Relaxed structures: Pm-3m FeCo(110) on P41212 SiO2(100)

3 cells of FeCo(110) on 1 of SiO2(100), with [1-11] along [010]; the film is strained by +1.1% and −1.0% in the plane and −0.1% along its normal. The learned potential PET-MAD placed the film on the substrate, for up to three pairs of terminations. DFT then relaxed up to 6 Å on each side of the interface, with the rest of the substrate held and the rest of the film rigid, and the same atoms of each slab alone.

The interface (18 Co, 18 Fe, 32 O and 16 Si atoms), relaxed in r2SCAN+rVV10:
84
Lattice="4.9536 0 0 0 6.8552 0 0 0 43.2" pbc="T T F"
O 1.137 3.572 6.519
O 0.629 6.293 6.998
O 3.039 5.474 7.078
Si 1.492 4.84 7.281
Si 4.087 6.593 7.323
O 3.666 1.179 7.789
O 1.343 4.765 8.938
Si 3.437 1.758 9.314
O 1.906 2.177 9.511
O 4.392 3.012 9.598
Si 0.978 3.47 9.82
O 3.796 0.462 10.223
O 1.174 3.877 11.37
Si 3.989 0 11.766
O 0.569 6.405 11.976
O 3.046 5.591 12.104
Si 1.513 5.141 12.314
O 3.651 1.264 12.709
O 1.302 4.691 13.847
Si 3.441 1.714 14.242
O 1.908 2.164 14.453
O 4.385 2.978 14.581
Si 0.964 3.428 14.791
O 3.779 0.45 15.186
O 1.174 3.877 16.324
Si 3.989 0 16.719
O 0.569 6.405 16.929
O 3.046 5.591 17.057
Si 1.513 5.141 17.267
O 3.651 1.264 17.663
O 1.302 4.691 18.801
Si 3.441 1.714 19.196
O 1.908 2.164 19.406
O 4.385 2.978 19.534
Si 0.964 3.428 19.744
O 3.797 0.43 20.105
O 1.163 3.87 21.284
Si 4.022 6.797 21.619
O 0.614 6.4 21.85
O 3.102 5.512 21.923
Si 1.557 5.134 22.206
O 3.629 1.16 22.609
O 0.744 2.238 23.831
O 1.377 4.764 23.774
Si 4.162 1.754 24.001
O 3.222 3.035 24.429
Si 1.582 3.393 24.666
O 4.045 0.681 25.223
Fe 3.564 3.317 26.629
Fe 0.344 0.995 26.694
Fe 1.904 5.518 26.732
Co 2.748 0.911 26.832
Co 1.087 3.3 26.864
Co 4.359 5.536 26.877
Fe 1.941 2.11 28.729
Co 4.409 2.138 28.73
Co 1.105 6.699 28.747
Fe 3.578 6.702 28.744
Fe 0.254 4.419 28.768
Co 2.75 4.404 28.751
Fe 0.272 0.988 30.739
Fe 3.577 3.265 30.743
Fe 1.926 5.551 30.742
Co 2.752 0.983 30.758
Co 1.103 3.267 30.752
Co 4.401 5.559 30.767
Fe 1.925 2.126 32.745
Co 4.402 2.126 32.745
Fe 0.274 4.411 32.745
Co 2.751 4.411 32.745
Co 1.099 6.696 32.745
Fe 3.576 6.696 32.745
Fe 0.274 0.983 34.744
Co 2.751 0.983 34.744
Co 1.099 3.268 34.744
Fe 3.576 3.268 34.744
Fe 1.925 5.553 34.744
Co 4.402 5.553 34.744
Fe 1.925 2.126 36.743
Co 4.402 2.126 36.743
Fe 0.274 4.411 36.743
Co 2.751 4.411 36.743
Co 1.099 6.696 36.743
Fe 3.576 6.696 36.743

The strained slab of Pm-3m FeCo(110) alone (18 Co and 18 Fe atoms), relaxed in r2SCAN+rVV10:
36
Lattice="4.9536 0 0 0 6.8552 0 0 0 23.04" pbc="T T F"
Fe 4.602 0.495 6.527
Fe 2.951 2.78 6.527
Fe 1.299 5.065 6.527
Co 2.125 0.495 6.61
Co 0.474 2.78 6.61
Co 3.776 5.065 6.61
Fe 1.3 1.637 8.508
Co 3.777 1.637 8.531
Co 2.125 3.922 8.531
Fe 4.602 3.922 8.508
Co 0.474 6.207 8.531
Fe 2.951 6.207 8.508
Co 2.124 0.494 10.531
Fe 4.601 0.494 10.522
Co 0.473 2.779 10.531
Fe 2.95 2.779 10.522
Fe 1.299 5.064 10.522
Co 3.775 5.064 10.531
Fe 1.299 1.637 12.519
Co 3.775 1.637 12.519
Co 2.124 3.922 12.519
Fe 4.601 3.922 12.519
Co 0.473 6.207 12.519
Fe 2.95 6.207 12.519
Co 2.124 0.494 14.518
Fe 4.601 0.494 14.518
Co 0.473 2.779 14.518
Fe 2.95 2.779 14.518
Fe 1.299 5.064 14.518
Co 3.775 5.064 14.518
Fe 1.299 1.637 16.517
Co 3.775 1.637 16.517
Co 2.124 3.922 16.517
Fe 4.601 3.922 16.517
Co 0.473 6.207 16.517
Fe 2.95 6.207 16.517

The interface (18 Co, 18 Fe, 32 O and 16 Si atoms), relaxed in r2SCAN+rVV10:
84
Lattice="4.9536 0 0 0 6.8552 0 0 0 44.8" pbc="T T F"
O 3.676 0.324 6.519
Si 3.956 0.175 7.995
O 0.573 6.581 8.465
O 3.128 5.717 8.778
O 3.649 1.395 9.065
Si 1.604 5.606 9.07
O 1.16 4.533 10.118
Si 3.381 1.703 10.604
O 1.815 2.079 10.838
O 4.274 2.967 11.084
Si 0.876 3.332 11.195
O 3.744 0.414 11.517
O 1.174 3.877 12.668
Si 3.989 0 13.064
O 0.569 6.405 13.274
O 3.046 5.591 13.402
Si 1.513 5.141 13.612
O 3.651 1.264 14.007
O 1.302 4.691 15.145
Si 3.441 1.714 15.541
O 1.908 2.164 15.751
O 4.385 2.978 15.879
Si 0.964 3.428 16.089
O 3.779 0.45 16.484
O 1.174 3.877 17.622
Si 3.989 0 18.017
O 0.569 6.405 18.228
O 3.046 5.591 18.356
Si 1.513 5.141 18.566
O 3.651 1.264 18.961
O 1.302 4.691 20.099
Si 3.441 1.714 20.494
O 1.908 2.164 20.704
O 4.385 2.978 20.832
Si 0.964 3.428 21.043
O 3.777 0.577 21.579
O 1.218 3.842 22.565
O 0.792 6.433 22.899
Si 4.165 6.777 23.007
O 3.263 5.428 23.091
Si 1.694 5.172 23.34
O 3.905 0.755 24.356
O 1.402 4.848 24.891
O 2.01 2.222 25.231
O 4.457 3.024 25.448
Si 1.045 3.449 25.597
Si 3.508 1.67 25.664
O 1.268 3.85 27.176
Fe 3.464 0.714 28.101
Fe 1.894 5.346 28.303
Co 0.984 0.669 28.419
Fe 0.069 2.892 28.398
Co 2.641 2.951 28.424
Co 4.265 5.301 28.436
Fe 1.808 1.821 30.323
Fe 3.456 4.115 30.321
Fe 0.156 6.404 30.318
Co 2.638 6.407 30.335
Co 4.266 1.815 30.355
Co 0.982 4.114 30.361
Fe 3.456 0.681 32.334
Fe 0.154 2.969 32.332
Co 2.631 2.97 32.348
Fe 1.813 5.26 32.326
Co 4.288 5.256 32.348
Co 0.98 0.686 32.351
Fe 1.806 1.829 34.336
Co 4.283 1.829 34.336
Co 0.98 4.114 34.336
Fe 3.457 4.114 34.336
Fe 0.155 6.399 34.336
Co 2.632 6.399 34.336
Co 0.98 0.686 36.334
Fe 3.457 0.686 36.334
Fe 0.155 2.971 36.334
Co 2.632 2.971 36.334
Fe 1.806 5.256 36.334
Co 4.283 5.256 36.334
Fe 1.806 1.829 38.333
Co 4.283 1.829 38.333
Co 0.98 4.114 38.333
Fe 3.457 4.114 38.333
Fe 0.155 6.399 38.333
Co 2.632 6.399 38.333
